Relaxed crystal structures

Sn3O2 (R-3m), relaxed in r2SCAN+rVV10:
{"group": "R-3m", "cell": {"a": 3.238, "c": 33.132}, "sites": [["Sn", "3a", 0, 0, 0], ["Sn", "6c", 0, 0, 0.1275], ["O", "6c", 0, 0, 0.3629]]}

Sn3O2 (P4/nmm), relaxed in r2SCAN+rVV10:
{"group": "P4/nmm", "origin": 2, "cell": {"a": 3.718, "c": 14.045}, "sites": [["Sn", "2c", 0.25, 0.25, 0.0661], ["Sn", "2c", 0.25, 0.25, 0.7559], ["Sn", "2c", 0.25, 0.25, 0.4119], ["O", "4f", 0.75, 0.25, 0.3293]]}

Sn3O2 (C2221), relaxed in r2SCAN+rVV10:
{"group": "C222_1", "cell": {"a": 153.344, "b": 4.737, "c": 4.731}, "sites": [["Sn", "4a", 0.0052, 0, 0], ["Sn", "4a", 0.0156, 0.5, 0], ["Sn", "4a", 0.026, 0.5, 0.5], ["Sn", "4a", 0.0363, 0, 0.5], ["Sn", "4a", 0.0467, 0, 0], ["Sn", "4a", 0.0571, 0.5, 0], ["Sn", "4a", 0.0675, 0.5, 0.5], ["Sn", "4a", 0.0779, 0, 0.5], ["Sn", "4a", 0.0883, 0, 0], ["Sn", "4a", 0.0986, 0.5, 0], ["Sn", "4a", 0.109, 0.5, 0.5], ["Sn", "4a", 0.1194, 0, 0.5], ["Sn", "4a", 0.1298, 0, 0], ["Sn", "4a", 0.1402, 0.5, 0], ["Sn", "4a", 0.1508, 0.5, 0.5], ["Sn", "4a", 0.1614, 0, 0.5], ["Sn", "4a", 0.1712, 0.5, 0], ["Sn", "4a", 0.1823, 0, 0.5], ["Sn", "4a", 0.1924, 0.5, 0], ["Sn", "4a", 0.2031, 0, 0.5], ["Sn", "4a", 0.2134, 0.5, 0], ["Sn", "4a", 0.2239, 0, 0.5], ["Sn", "4a", 0.2343, 0.5, 0], ["Sn", "4a", 0.2448, 0, 0.5], ["O", "8c", 0.1717, 0.8497, 0.2804], ["O", "8c", 0.1819, 0.3261, 0.211], ["O", "8c", 0.1926, 0.8159, 0.2956], ["O", "8c", 0.2029, 0.3114, 0.1995], ["O", "8c", 0.2135, 0.8086, 0.3028], ["O", "8c", 0.2239, 0.3074, 0.1958], ["O", "8c", 0.2343, 0.8066, 0.3049], ["O", "8c", 0.2448, 0.3064, 0.1948]]}

Sn3O2 (P2), relaxed in r2SCAN+rVV10:
{"group": "P2", "cell": {"a": 56.483, "b": 6.458, "c": 4.695, "beta": 90.27}, "sites": [["Sn", "1a", 0, 0, 0], ["Sn", "1a", 0, 0.5001, 0], ["Sn", "2e", 0.0421, 0.25, 0.5024], ["Sn", "2e", 0.0421, 0.7501, 0.5022], ["Sn", "2e", 0.0842, 0.0003, 0.006], ["Sn", "2e", 0.0843, 0.4997, 0.0039], ["Sn", "2e", 0.1265, 0.2512, 0.5058], ["Sn", "2e", 0.1262, 0.7487, 0.5088], ["Sn", "2e", 0.1687, -0.0035, 0.0167], ["Sn", "2e", 0.1705, 0.503, 0.0116], ["Sn", "2e", 0.2197, 0.1119, -0.0132], ["Sn", "2e", 0.2093, 0.3607, 0.488], ["Sn", "2e", 0.2543, 0.5546, 0.4852], ["Sn", "2e", 0.2549, 0.7993, -0.0151], ["Sn", "2e", 0.2953, 0.0615, -0.0117], ["Sn", "2e", 0.2956, 0.3081, 0.4883], ["Sn", "2e", 0.3364, 0.5612, 0.4903], ["Sn", "2e", 0.3362, 0.8083, -0.0097], ["Sn", "2e", 0.3771, 0.0614, -0.0073], ["Sn", "2e", 0.3773, 0.3087, 0.4927], ["Sn", "2e", 0.4182, 0.5614, 0.4951], ["Sn", "2e", 0.4181, 0.8088, -0.0049], ["Sn", "2e", 0.459, 0.0613, -0.0025], ["Sn", "2e", 0.4591, 0.3087, 0.4975], ["Sn", "1d", 0.5, 0.5613, 0.5], ["Sn", "1c", 0.5, 0.8088, 0], ["O", "2e", 0.0162, 0.2501, 0.8046], ["O", "2e", 0.0162, 0.75, 0.8046], ["O", "2e", 0.0261, 0, 0.3045], ["O", "2e", 0.0261, 0.5, 0.3047], ["O", "2e", 0.0584, 0, 0.6994], ["O", "2e", 0.0584, 0.5001, 0.6989], ["O", "2e", 0.0682, 0.2502, 0.2013], ["O", "2e", 0.0683, 0.7499, 0.2015], ["O", "2e", 0.1007, 0.2489, 0.8099], ["O", "2e", 0.1006, 0.7511, 0.8113], ["O", "2e", 0.1106, 0.0001, 0.3092], ["O", "2e", 0.1104, 0.4999, 0.3063], ["O", "2e", 0.1438, 0.0002, 0.6979], ["O", "2e", 0.1428, 0.4995, 0.7038], ["O", "2e", 0.153, 0.2484, 0.1999], ["O", "2e", 0.153, 0.7514, 0.2132]]}

Sn3O2 (Cmme), relaxed in r2SCAN+rVV10:
{"group": "Cmme", "cell": {"a": 15.103, "b": 5.37, "c": 4.629}, "sites": [["Sn", "4g", 0, 0.25, 0.2564], ["Sn", "8n", 0.1747, 0.25, 0.7568], ["O", "8h", 0.0864, 0, 0]]}

Sn3O2 (P2/m), relaxed in r2SCAN+rVV10:
{"group": "P2/m", "cell": {"a": 93.016, "b": 3.237, "c": 4.803, "beta": 89.98}, "sites": [["Sn", "1a", 0, 0, 0], ["Sn", "2n", 0.0251, 0.5, 0.4998], ["Sn", "2m", 0.0502, 0, -0.0003], ["Sn", "2n", 0.0753, 0.5, 0.4995], ["Sn", "2m", 0.1004, 0, -0.0006], ["Sn", "2n", 0.1255, 0.5, 0.4991], ["Sn", "2m", 0.1506, 0, -0.0008], ["Sn", "2n", 0.1757, 0.5, 0.499], ["Sn", "2m", 0.2016, 0, 0.0018], ["Sn", "2n", 0.2299, 0.5, 0.5125], ["Sn", "2m", 0.2442, 0, 0.0107], ["Sn", "2n", 0.2642, 0.5, 0.5095], ["Sn", "2m", 0.2789, 0, 1.0094], ["Sn", "2n", 0.301, 0.5, 0.5069], ["Sn", "2m", 0.3167, 0, 0.0066], ["Sn", "2n", 0.3372, 0.5, 0.5061], ["Sn", "2m", 0.353, 0, 1.006], ["Sn", "2n", 0.3734, 0.5, 0.5047], ["Sn", "2m", 0.3896, 0, 0.0045], ["Sn", "2n", 0.4096, 0.5, 0.5036], ["Sn", "2m", 0.4261, 0, 1.0033], ["Sn", "2n", 0.4461, 0.5, 0.5021], ["Sn", "2m", 0.4631, 0, 0.0016], ["Sn", "2n", 0.4818, 0.5, 0.5008], ["Sn", "1d", 0.5, 0, 0], ["O", "2n", 0.0099, 0.5, 0.8093], ["O", "2m", 0.0152, 0, 0.3091], ["O", "2m", 0.035, 0, 0.6902], ["O", "2n", 0.0404, 0.5, 0.1907], ["O", "2n", 0.0602, 0.5, 0.8094], ["O", "2m", 0.0655, 0, 0.3084], ["O", "2m", 0.0853, 0, 0.6895], ["O", "2n", 0.0906, 0.5, 0.1907], ["O", "2n", 0.1104, 0.5, 0.8095], ["O", "2m", 0.1157, 0, 0.308], ["O", "2m", 0.1356, 0, 0.6885], ["O", "2n", 0.1409, 0.5, 0.1904], ["O", "2n", 0.1607, 0.5, 0.8101], ["O", "2m", 0.166, 0, 0.3066], ["O", "2m", 0.1861, 0, 0.6871], ["O", "2n", 0.1915, 0.5, 0.1969]]}

Sn3O2 (P21), relaxed in r2SCAN+rVV10:
{"group": "P2_1", "cell": {"a": 4.739, "b": 4.722, "c": 75.577, "beta": 91.49}, "sites": [["Sn", "2a", 0.0043, 0, 0.0106], ["Sn", "2a", 0.0304, 0.4999, 0.0738], ["Sn", "2a", 0.039, -0.0001, 0.095], ["Sn", "2a", 0.0646, 0.4997, 0.1582], ["Sn", "2a", 0.0738, -0.0003, 0.1794], ["Sn", "2a", 0.0927, 0.5001, 0.2427], ["Sn", "2a", 0.1059, 0.939, 0.3195], ["Sn", "2a", 0.134, 0.0003, 0.2638], ["Sn", "2a", 0.1935, 0.8816, 0.3622], ["Sn", "2a", 0.2107, 0.8796, 0.4046], ["Sn", "2a", 0.228, 0.8801, 0.447], ["Sn", "2a", 0.2456, 0.8801, 0.4894], ["Sn", "2a", 0.2632, 0.8801, 0.5318], ["Sn", "2a", 0.2809, 0.8801, 0.5743], ["Sn", "2a", 0.2971, 0.8795, 0.6168], ["Sn", "2a", 0.3245, 0.8877, 0.6595], ["Sn", "2a", 0.3542, 0.4915, 0.7148], ["Sn", "2a", 0.4159, 0.9992, 0.7784], ["Sn", "2a", 0.4175, 0.4993, 0.7996], ["Sn", "2a", 0.4441, -0.0002, 0.8628], ["Sn", "2a", 0.4523, 0.4998, 0.884], ["Sn", "2a", 0.4721, 0.491, 0.3042], ["Sn", "2a", 0.4783, 0, 0.9472], ["Sn", "2a", 0.4869, 0.5, 0.9684], ["O", "2a", 0.0037, 0.69, 0.3833], ["O", "2a", 0.0162, 0.1967, 0.6588], ["O", "2a", 0.0248, 0.686, 0.4258], ["O", "2a", 0.0431, 0.6854, 0.4682], ["O", "2a", 0.0608, 0.6853, 0.5106], ["O", "2a", 0.078, 0.6856, 0.5531], ["O", "2a", 0.0938, 0.6871, 0.5955], ["O", "2a", 0.1109, 0.6932, 0.6384], ["O", "2a", 0.3846, 0.0559, 0.3406], ["O", "2a", 0.3981, 0.0725, 0.3834], ["O", "2a", 0.4139, 0.0738, 0.4257], ["O", "2a", 0.4306, 0.0748, 0.4682], ["O", "2a", 0.448, 0.0748, 0.5106], ["O", "2a", 0.466, 0.0744, 0.5531], ["O", "2a", 0.4846, 0.0729, 0.5955], ["O", "2a", 0.491, 0.5671, 0.3621]]}

Sn3O2 (C2), relaxed in r2SCAN+rVV10:
{"group": "C2", "cell": {"a": 113.551, "b": 4.71, "c": 6.425, "beta": 90.01}, "sites": [["Sn", "4c", 0.0102, 0.8151, 0.1267], ["Sn", "4c", 0.0102, 0.3151, 0.3737], ["Sn", "4c", 0.0306, 0.3151, 0.6266], ["Sn", "4c", 0.0305, 0.8151, 0.8736], ["Sn", "4c", 0.0509, 0.815, 0.1271], ["Sn", "4c", 0.051, 0.315, 0.3741], ["Sn", "4c", 0.0714, 0.3151, 0.6268], ["Sn", "4c", 0.0712, 0.8151, 0.8737], ["Sn", "4c", 0.0915, 0.814, 0.128], ["Sn", "4c", 0.0919, 0.314, 0.3746], ["Sn", "4c", 0.1123, 0.3182, 0.6288], ["Sn", "4c", 0.1118, 0.8181, 0.8741], ["Sn", "4c", 0.1317, 0.802, 0.1374], ["Sn", "4c", 0.1325, 0.3022, 0.3722], ["Sn", "4c", 0.1533, 0.35, 0.6058], ["Sn", "4c", 0.1493, 0.8466, 0.8351], ["Sn", "4c", 0.1773, 0.0159, 0.1293], ["Sn", "4c", 0.1757, 0.042, 0.6176], ["Sn", "4c", 0.1977, 0.5374, 0.3768], ["Sn", "4c", 0.1975, 0.5323, 0.873], ["Sn", "4c", 0.2185, 0.0337, 0.1244], ["Sn", "4c", 0.2186, 0.0345, 0.6254], ["Sn", "4c", 0.2395, 0.5342, 0.3749], ["Sn", "4c", 0.2395, 0.5346, 0.875], ["O", "4c", 0.168, 0.8536, 0.3618], ["O", "4c", 0.1676, 0.8519, 0.892], ["O", "4c", 0.1843, 0.2505, 0.3697], ["O", "4c", 0.1837, 0.2467, 0.8806], ["O", "4c", 0.1903, 0.7374, 0.1232], ["O", "4c", 0.1892, 0.7402, 0.6267], ["O", "4c", 0.2055, 0.3341, 0.1244], ["O", "4c", 0.2054, 0.3338, 0.6253], ["O", "4c", 0.2106, 0.8367, 0.3766], ["O", "4c", 0.2106, 0.8351, 0.8731], ["O", "4c", 0.2265, 0.2327, 0.3749], ["O", "4c", 0.2265, 0.2324, 0.8749], ["O", "4c", 0.2315, 0.7319, 0.125], ["O", "4c", 0.2315, 0.7316, 0.6249], ["O", "4c", 0.2475, 0.3371, 0.1249], ["O", "4c", 0.2475, 0.3368, 0.6251]]}

Sn3O2 (P21), relaxed in r2SCAN+rVV10:
{"group": "P2_1", "cell": {"a": 4.773, "b": 4.734, "c": 37.1, "beta": 93.15}, "sites": [["Sn", "2a", 0.0094, -0.0006, 0.0215], ["Sn", "2a", 0.5276, 0.9991, 0.0641], ["Sn", "2a", 0.5382, 0.4991, 0.1072], ["Sn", "2a", 0.0561, 0.4998, 0.1498], ["Sn", "2a", 0.106, 0, 0.1927], ["Sn", "2a", 0.6276, 0.9911, 0.2362], ["Sn", "2a", 0.4588, 0.4907, 0.2744], ["Sn", "2a", 0.1026, 0.9405, 0.3054], ["Sn", "2a", 0.6779, 0.3915, 0.3483], ["Sn", "2a", 0.2044, 0.8854, 0.3925], ["Sn", "2a", 0.7233, 0.3839, 0.4351], ["Sn", "2a", 0.2412, 0.884, 0.4786], ["O", "2a", 0.3855, 0.0609, 0.3487], ["O", "2a", 0.9854, 0.7015, 0.3496], ["O", "2a", 0.5031, 0.5722, 0.3922], ["O", "2a", 0.8999, 0.197, 0.3913], ["O", "2a", 0.0251, 0.6935, 0.4354], ["O", "2a", 0.4184, 0.0773, 0.4354], ["O", "2a", 0.9364, 0.1911, 0.4783], ["O", "2a", 0.5456, 0.5772, 0.4783]]}

Sn3O2 (P21/c), relaxed in r2SCAN+rVV10:
{"group": "P2_1/c", "cell": {"a": 57.588, "b": 4.653, "c": 5.81, "beta": 92.73}, "sites": [["Sn", "4e", 0.0186, 0.1602, 0.2588], ["Sn", "4e", 0.0542, 0.6548, 0.2754], ["Sn", "4e", 0.0901, 0.1651, 0.292], ["Sn", "4e", 0.1273, 0.6622, 0.3095], ["Sn", "4e", 0.1613, 0.1442, 0.3259], ["Sn", "4e", 0.2068, 0.6361, 0.8461], ["Sn", "4e", 0.2387, 0.1481, 0.8561], ["Sn", "4e", 0.2896, 0.5051, 0.8766], ["Sn", "4e", 0.3364, 0.5003, 0.5812], ["Sn", "4e", 0.3827, 0, 0.7949], ["Sn", "4e", 0.4289, 0.0007, 0.5084], ["Sn", "4e", 0.4757, 0.0056, 0.2111], ["O", "4e", 0.3039, 0.1917, 0.0905], ["O", "4e", 0.3221, 0.7038, 0.8552], ["O", "4e", 0.3507, 0.1999, 0.8034], ["O", "4e", 0.3683, 0.6999, 0.5724], ["O", "4e", 0.3969, 0.1995, 0.5171], ["O", "4e", 0.4147, 0.6993, 0.2868], ["O", "4e", 0.4431, 0.2024, 0.2336], ["O", "4e", 0.4616, 0.6883, 0.0002]]}
